Relaxed structures from a DFT study of these cases:
- W in place of one Co atom 0.7 Å below the Si-terminated CoSi2(111) surface
- W in place of one Co atom 3.8 Å below the Si-terminated CoSi2(111) surface

They can include metastable forms, forms that only their symmetry keeps from distorting, and reference structures, such as a clean host or a free molecule. Many lattices were held, and may come from another functional. Learned potentials proposed many of the starting structures, and made any amorphous part.

A slab (15 Co, 32 Si and 1 W atoms), relaxed in rev-vdW-DF2 with the first 12 atoms held:
48
Lattice="7.5604 0 0 -3.7802 6.5475 0 0 0 24.3" pbc="T T F"
Si 0 2.183 5.5
Si 3.78 2.183 5.5
Si -1.89 5.456 5.5
Si 1.89 5.456 5.5
Co 1.89 1.091 6.272
Co 5.67 1.091 6.272
Co 0 4.365 6.272
Co 3.78 4.365 6.272
Si 0 0 7.043
Si 3.78 0 7.043
Si -1.89 3.274 7.043
Si 1.89 3.274 7.043
Si 1.899 1.085 8.56
Si 5.671 1.091 8.559
Si -0.009 4.359 8.56
Si 3.781 4.376 8.56
Co 0.009 0.016 9.366
Co 1.89 3.273 9.366
Co 5.652 3.273 9.366
Co 0.01 6.532 9.366
Si -0.009 2.196 10.123
Si 3.774 2.167 10.123
Si -1.89 5.456 10.14
Si 1.907 5.457 10.124
Si 0.017 0.057 11.665
Si 1.892 3.272 11.676
Si 5.613 3.256 11.665
Si 0.044 6.503 11.665
Co 3.724 2.105 12.45
Co -0.035 2.27 12.45
Co 1.987 5.442 12.45
Co -1.889 5.455 12.47
Si 1.779 1.078 13.224
Si 3.848 4.272 13.224
Si 0.048 4.466 13.224
Si 5.672 1.09 13.27
Si 3.562 1.972 14.726
Si -0.067 2.476 14.726
Si 2.182 5.366 14.726
Si -1.888 5.454 14.787
Co 1.492 1.075 15.554
Co 3.995 4.023 15.554
Co 0.19 4.716 15.554
W 5.673 1.089 15.822
Si 1.892 3.272 16.198
Si 3.394 0.197 16.443
Si -1.522 3.509 16.444
Si 3.804 6.109 16.443

A slab (15 Co, 32 Si and 1 W atoms), relaxed in rev-vdW-DF2 with the first 12 atoms held:
48
Lattice="7.5604 0 0 -3.7802 6.5475 0 0 0 24.3" pbc="T T F"
Si 0 2.183 5.5
Si 3.78 2.183 5.5
Si -1.89 5.456 5.5
Si 1.89 5.456 5.5
Co 1.89 1.091 6.272
Co 5.67 1.091 6.272
Co 0 4.365 6.272
Co 3.78 4.365 6.272
Si 0 0 7.043
Si 3.78 0 7.043
Si -1.89 3.274 7.043
Si 1.89 3.274 7.043
Si 5.67 1.079 8.541
Si 0.011 4.371 8.541
Si 3.77 4.371 8.541
Si 1.89 1.091 8.582
Co -1.89 3.274 9.306
Co 1.89 3.318 9.41
Co 0.038 6.526 9.41
Co 3.742 6.525 9.41
Si -0.001 2.183 10.095
Si 3.781 2.183 10.095
Si -1.89 5.455 10.095
Si 1.89 5.456 10.262
Si -1.89 3.274 11.565
Si 1.89 3.328 11.727
Si 0.048 6.521 11.727
Si 3.733 6.52 11.727
Co -0.011 2.189 12.381
Co 3.791 2.189 12.381
Co -1.89 5.444 12.381
Si 1.89 1.091 13.136
Si 5.67 1.291 13.214
Si -0.173 4.265 13.214
Si 3.954 4.266 13.214
W 1.89 5.456 13.387
Si -0.011 2.189 14.719
Si 3.792 2.189 14.719
Si -1.89 5.444 14.719
Co 1.89 1.091 15.443
Co 5.671 1.097 15.516
Co -0.004 4.362 15.516
Co 3.785 4.363 15.516
Si 1.89 5.456 15.925
Si 0.115 0.066 16.15
Si 3.665 0.067 16.15
Si 1.891 3.141 16.15
Si -1.89 3.274 16.174

A slab (15 Co, 32 Si and 1 W atoms), relaxed in rev-vdW-DF2 with the first 12 atoms held:
48
Lattice="7.5604 0 0 -3.7802 6.5475 0 0 0 24.3" pbc="T T F"
Si 0 2.183 5.5
Si 3.78 2.183 5.5
Si -1.89 5.456 5.5
Si 1.89 5.456 5.5
Co 1.89 1.091 6.272
Co 5.67 1.091 6.272
Co 0 4.365 6.272
Co 3.78 4.365 6.272
Si 0 0 7.043
Si 3.78 0 7.043
Si -1.89 3.274 7.043
Si 1.89 3.274 7.043
Si 5.707 1.083 8.549
Si 1.894 1.101 8.565
Si 3.739 4.333 8.553
Si 0.002 4.403 8.552
Co -1.891 3.274 9.348
Co 3.824 0.054 9.395
Co 1.824 3.28 9.418
Co 3.805 6.493 9.354
Si -1.831 5.452 10.082
Si -0.047 2.114 10.156
Si 3.759 2.244 10.16
Si 1.904 5.473 10.233
Si -1.885 3.27 11.631
Si -3.628 6.429 11.615
Si 3.935 0.236 11.687
Si 1.703 3.162 11.682
Co -1.597 5.527 12.395
Co -0.192 1.918 12.527
Co 3.706 2.402 12.529
W 1.948 5.433 12.904
Si -0.094 4.08 13.195
Si 4.171 4.48 13.234
Si 1.89 1.16 13.255
Si 5.459 1.292 13.58
Si -1.837 5.735 14.782
Si -0.102 2.332 14.897
Si 3.722 2.47 14.896
Si 1.847 5.918 15.331
Co 0.032 4.624 15.399
Co 3.753 4.74 15.433
Co 1.839 1.327 15.594
Co 5.574 1.493 15.956
Si 1.877 3.519 16.167
Si -1.909 3.7 16.287
Si 0.015 0.318 16.426
Si 3.659 0.284 16.403
